Relaxed point defects in Bi4TlIn7S18 (Pm)

Each is one defect in a periodic cell, named by the atoms that it adds and removes. Nearby atoms may have rearranged, and its site needn't be the most stable one. Unless it was free, the lattice is the bulk crystal's, which may come from another functional.

One S vacancy (Bi12In21S53Tl3), relaxed in r2SCAN:
89
Lattice="11.3056 0 0.0451 22.6111 11.8651 0.0903 10.1076 0 16.5188" pbc="T T T"
S 10.193 1.979 0.947
S 21.558 5.86 0.991
S 21.581 9.918 0.989
S 14.197 5.905 1.271
S 25.488 9.875 1.292
S 6.563 1.959 1.431
In 19.518 3.932 1.405
In 19.515 7.898 1.421
S 14.224 1.96 1.523
S 17.882 5.925 1.475
S 29.196 9.88 1.514
In 30.844 11.862 1.458
Bi 12.354 3.953 1.609
Bi 23.687 7.877 1.651
Bi 23.657 11.835 1.668
S 9.367 0.012 3.61
In 16.73 1.969 3.646
S 20.659 3.957 3.636
S 20.694 7.924 3.62
In 16.755 5.924 3.655
In 28.071 9.866 3.693
S 15.411 3.955 4.328
S 26.714 7.902 4.347
S 26.725 11.836 4.362
In 9.408 2.003 5.232
S 12.019 1.978 5.187
S 23.344 5.955 5.171
S 23.314 9.946 5.247
In 20.748 5.943 5.255
In 32.013 9.902 5.312
S 18.153 1.972 5.751
S 18.16 5.931 5.757
S 29.471 9.868 5.802
In 16.611 3.94 6.755
In 27.912 7.882 6.804
In 27.914 11.851 6.78
Bi 12.302 4 6.937
S 9.697 0.029 7.138
Bi 12.328 0.04 7.063
S 20.984 3.996 7.127
S 20.983 7.889 7.138
Bi 23.618 8.005 7.06
S 15.06 1.957 7.521
S 26.362 5.907 7.595
S 26.372 9.864 7.577
S 17.738 3.918 9.082
S 29.06 7.893 9.115
S 29.093 11.839 9.065
S 11.8 2.051 9.24
S 23.068 6.023 9.224
S 34.434 9.855 9.274
Bi 20.498 1.965 9.529
Bi 20.449 6.005 9.466
Bi 31.855 9.987 9.573
In 16.199 1.884 9.837
In 27.533 5.904 9.886
In 27.515 9.916 9.9
S 14.677 0.001 10.842
S 14.71 3.884 10.901
S 26 7.898 10.867
Tl 23.427 4.142 11.044
S 9.439 0.054 11.277
S 20.784 3.957 11.314
S 32.038 7.94 11.331
Tl 23.423 8.091 11.413
Tl 12.154 0.862 12.157
S 17.471 1.957 12.306
S 28.701 5.924 12.344
S 28.719 9.863 12.364
In 16.159 3.909 13.034
S 23.315 5.924 12.954
In 27.355 7.903 13.01
In 38.688 11.863 13.019
S 34.605 10.05 13.081
Bi 20.142 1.957 14.905
Bi 31.588 5.933 14.948
Bi 31.606 9.868 14.941
S 14.798 0.016 15.051
S 26.082 3.892 15.112
S 26.124 7.864 15.131
In 24.45 5.89 15.2
In 35.795 9.843 15.238
S 18.406 3.965 15.264
S 29.811 7.901 15.331
S 41.043 11.821 15.366
S 11.194 0.127 15.496
In 13.188 1.943 15.497
S 22.534 3.828 15.509
S 33.721 7.857 15.592
